Relaxed structures: Fm-3m Au(111) on R-3m MgCN2(01-12)

14 cells of Au(111) on 6 of MgCN2(01-12), with [1-21] along [01-1-1]; the film is strained by +0.6% and −4.4% in the plane and +2.5% along its normal. The learned potential PET-MAD placed the film on the substrate, for up to three pairs of terminations. DFT then relaxed up to 6 Å on each side of the interface, with the rest of the substrate held and the rest of the film rigid, and the same atoms of each slab alone.

The interface (Au70C42Mg42N84), relaxed in r2SCAN+rVV10:
238
Lattice="0 5.0642 0 -19.4571 0 0 0 0 43.2" pbc="T T F"
N -17.837 2.479 7.17
N -14.594 2.479 7.17
N -11.352 2.479 7.17
N -8.109 2.479 7.17
N -4.866 2.479 7.17
N -1.623 2.479 7.17
C -17.836 1.314 7.496
C -14.593 1.314 7.496
C -11.35 1.314 7.496
C -8.107 1.314 7.496
C -4.864 1.314 7.496
C -1.621 1.314 7.496
Mg -16.216 3.781 7.61
Mg -12.973 3.781 7.61
Mg -9.73 3.781 7.61
Mg -6.487 3.781 7.61
Mg -3.244 3.781 7.61
Mg -0.001 3.781 7.61
N -17.836 0.133 7.864
N -14.593 0.133 7.864
N -11.351 0.133 7.864
N -8.108 0.133 7.864
N -4.865 0.133 7.864
N -1.622 0.133 7.864
N -16.215 3.556 9.742
N -12.973 3.556 9.742
N -9.73 3.556 9.742
N -6.487 3.556 9.742
N -3.244 3.556 9.742
N -0.001 3.556 9.742
Mg -17.837 4.945 10.105
Mg -14.594 4.945 10.105
Mg -11.351 4.945 10.105
Mg -8.108 4.945 10.105
Mg -4.866 4.945 10.105
Mg -1.623 4.945 10.105
C -16.215 2.411 10.156
C -12.973 2.411 10.156
C -9.73 2.411 10.156
C -6.487 2.411 10.156
C -3.244 2.411 10.156
C -0.001 2.411 10.156
N -16.215 1.263 10.568
N -12.972 1.263 10.568
N -9.729 1.263 10.568
N -6.486 1.263 10.568
N -3.244 1.263 10.568
N -0.001 1.263 10.568
N -17.836 4.582 12.287
N -14.593 4.582 12.287
N -11.35 4.582 12.287
N -8.107 4.582 12.287
N -4.864 4.582 12.287
N -1.621 4.582 12.287
Mg -16.214 0.911 12.74
Mg -12.971 0.911 12.74
Mg -9.729 0.911 12.74
Mg -6.486 0.911 12.74
Mg -3.243 0.911 12.74
Mg 0 0.911 12.74
C -17.836 3.443 12.74
C -14.593 3.443 12.74
C -11.35 3.443 12.74
C -8.107 3.443 12.74
C -4.864 3.443 12.74
C -1.621 3.443 12.74
N -17.836 2.304 13.193
N -14.593 2.304 13.193
N -11.35 2.304 13.193
N -8.107 2.304 13.193
N -4.864 2.304 13.193
N -1.621 2.304 13.193
N -16.214 0.556 14.897
N -12.971 0.556 14.897
N -9.729 0.556 14.897
N -6.486 0.556 14.897
N -3.243 0.556 14.897
N 0 0.556 14.897
Mg -17.836 1.949 15.35
Mg -14.593 1.949 15.35
Mg -11.35 1.949 15.35
Mg -8.107 1.949 15.35
Mg -4.864 1.949 15.35
Mg -1.621 1.949 15.35
C -16.214 4.481 15.35
C -12.971 4.481 15.35
C -9.729 4.481 15.35
C -6.486 4.481 15.35
C -3.243 4.481 15.35
C 0 4.481 15.35
N -16.214 3.343 15.803
N -12.971 3.343 15.803
N -9.729 3.343 15.803
N -6.486 3.343 15.803
N -3.243 3.343 15.803
N 0 3.343 15.803
N -17.836 1.594 17.506
N -14.593 1.594 17.506
N -11.35 1.594 17.506
N -8.107 1.594 17.506
N -4.864 1.594 17.506
N -1.621 1.594 17.506
C -17.836 0.456 17.959
C -14.593 0.456 17.959
C -11.35 0.456 17.959
C -8.107 0.456 17.959
C -4.864 0.456 17.959
C -1.621 0.456 17.959
Mg -16.214 2.988 17.959
Mg -12.971 2.988 17.959
Mg -9.729 2.988 17.959
Mg -6.486 2.988 17.959
Mg -3.243 2.988 17.959
Mg 0 2.988 17.959
N -17.836 4.381 18.412
N -14.593 4.381 18.412
N -11.35 4.381 18.412
N -8.107 4.381 18.412
N -4.864 4.381 18.412
N -1.621 4.381 18.412
N -16.214 2.648 20.136
N -12.972 2.645 20.136
N -9.729 2.636 20.135
N -6.485 2.631 20.135
N -3.242 2.634 20.135
N 0.001 2.643 20.136
C -16.214 1.499 20.554
C -12.965 1.496 20.556
C -9.722 1.489 20.561
C -6.484 1.485 20.564
C -3.247 1.488 20.562
C -0.005 1.494 20.557
Mg -17.836 4.034 20.584
Mg -14.591 4.035 20.584
Mg -11.348 4.029 20.583
Mg -8.105 4.022 20.581
Mg -4.864 4.021 20.581
Mg -1.623 4.027 20.582
N -12.959 0.35 20.976
N -9.716 0.344 20.987
N -6.484 0.341 20.993
N -3.253 0.343 20.989
N -0.013 0.349 20.978
N -16.215 0.352 20.971
N -11.35 3.745 22.805
N -8.106 3.724 22.802
N -4.863 3.722 22.802
N -1.619 3.74 22.804
N -17.834 3.764 22.808
N -14.592 3.767 22.807
Mg -16.214 0.091 23.13
Mg -12.963 0.082 23.134
Mg -9.72 0.06 23.145
Mg -3.249 0.057 23.147
Mg -0.007 0.077 23.136
C -17.843 2.58 23.15
C -14.585 2.583 23.148
Mg -6.484 0.049 23.151
C -4.869 2.55 23.174
C -11.334 2.567 23.161
C -8.097 2.551 23.173
C -1.635 2.563 23.164
N -17.853 1.413 23.48
N -14.579 1.414 23.475
N -11.318 1.402 23.509
N -8.088 1.39 23.537
N -4.875 1.389 23.54
N -1.651 1.399 23.516
Au -7.843 1.449 26.168
Au -5.044 1.449 26.167
Au -18.932 1.465 26.205
Au -16.168 1.467 26.221
Au -13.406 1.464 26.209
Au -10.632 1.456 26.182
Au -2.251 1.457 26.178
Au -17.547 4.007 26.195
Au -14.789 4.006 26.196
Au -12.024 4.002 26.189
Au -9.242 3.995 26.178
Au -6.444 3.992 26.173
Au -3.643 3.996 26.177
Au -0.858 4.003 26.187
Au -11.994 2.33 28.649
Au -9.215 2.321 28.629
Au -6.44 2.316 28.619
Au -3.666 2.32 28.626
Au -0.888 2.329 28.645
Au -10.607 4.863 28.65
Au -7.829 4.858 28.643
Au -5.052 4.858 28.643
Au -2.275 4.863 28.648
Au -17.563 2.336 28.662
Au -14.777 2.336 28.663
Au -18.952 4.867 28.657
Au -16.17 4.869 28.662
Au -13.387 4.867 28.658
Au -17.558 0.674 31.051
Au -14.779 0.674 31.051
Au -11.999 0.674 31.051
Au -9.22 0.674 31.051
Au -6.44 0.674 31.051
Au -3.661 0.674 31.051
Au -0.881 0.674 31.051
Au -18.948 3.206 31.051
Au -16.169 3.206 31.051
Au -13.389 3.206 31.051
Au -10.61 3.206 31.051
Au -7.83 3.206 31.051
Au -5.05 3.206 31.051
Au -2.271 3.206 31.051
Au -18.948 1.528 33.488
Au -16.168 1.528 33.488
Au -13.389 1.528 33.488
Au -10.609 1.528 33.488
Au -7.829 1.528 33.488
Au -5.05 1.528 33.488
Au -2.27 1.528 33.488
Au -17.558 4.06 33.488
Au -14.778 4.06 33.488
Au -11.999 4.06 33.488
Au -9.219 4.06 33.488
Au -6.44 4.06 33.488
Au -3.66 4.06 33.488
Au -0.88 4.06 33.488
Au -17.557 2.379 35.991
Au -14.777 2.379 35.991
Au -11.998 2.379 35.991
Au -9.218 2.379 35.991
Au -6.438 2.379 35.991
Au -3.659 2.379 35.991
Au -0.879 2.379 35.991
Au -18.946 4.911 35.991
Au -16.167 4.911 35.991
Au -13.387 4.911 35.991
Au -10.608 4.911 35.991
Au -7.828 4.911 35.991
Au -5.048 4.911 35.991
Au -2.269 4.911 35.991

The strained slab of Fm-3m Au(111) alone (Au70), relaxed in r2SCAN+rVV10:
70
Lattice="0 5.0642 0 -19.4571 0 0 0 0 23.04" pbc="T T F"
Au -18.947 1.444 6.633
Au -16.167 1.445 6.634
Au -13.388 1.445 6.634
Au -10.608 1.444 6.633
Au -7.829 1.443 6.632
Au -5.049 1.444 6.633
Au -2.269 1.444 6.633
Au -17.557 3.976 6.633
Au -14.777 3.977 6.634
Au -11.998 3.977 6.634
Au -9.219 3.976 6.633
Au -6.439 3.976 6.633
Au -3.659 3.976 6.634
Au -0.879 3.977 6.633
Au -17.558 2.321 9.113
Au -14.779 2.32 9.113
Au -11.999 2.321 9.112
Au -9.219 2.321 9.112
Au -6.44 2.321 9.112
Au -3.66 2.32 9.112
Au -0.881 2.32 9.113
Au -18.948 4.853 9.113
Au -16.169 4.853 9.113
Au -13.389 4.852 9.113
Au -10.609 4.853 9.113
Au -7.83 4.853 9.113
Au -5.05 4.852 9.113
Au -2.27 4.852 9.113
Au -17.557 0.663 11.523
Au -14.778 0.663 11.523
Au -11.998 0.663 11.523
Au -9.218 0.663 11.523
Au -6.439 0.663 11.523
Au -3.659 0.663 11.523
Au -0.88 0.663 11.523
Au -18.947 3.195 11.523
Au -16.167 3.195 11.523
Au -13.388 3.195 11.523
Au -10.608 3.195 11.523
Au -7.829 3.195 11.523
Au -5.049 3.195 11.523
Au -2.269 3.195 11.523
Au -18.946 1.517 13.961
Au -16.167 1.517 13.961
Au -13.387 1.517 13.961
Au -10.608 1.517 13.961
Au -7.828 1.517 13.961
Au -5.048 1.517 13.961
Au -2.269 1.517 13.961
Au -17.557 4.049 13.961
Au -14.777 4.049 13.961
Au -11.997 4.049 13.961
Au -9.218 4.049 13.961
Au -6.438 4.049 13.961
Au -3.659 4.049 13.961
Au -0.879 4.049 13.961
Au -17.555 2.368 16.464
Au -14.776 2.368 16.464
Au -11.996 2.368 16.464
Au -9.217 2.368 16.464
Au -6.437 2.368 16.464
Au -3.657 2.368 16.464
Au -0.878 2.368 16.464
Au -18.945 4.9 16.464
Au -16.166 4.9 16.464
Au -13.386 4.9 16.464
Au -10.606 4.9 16.464
Au -7.827 4.9 16.464
Au -5.047 4.9 16.464
Au -2.268 4.9 16.464
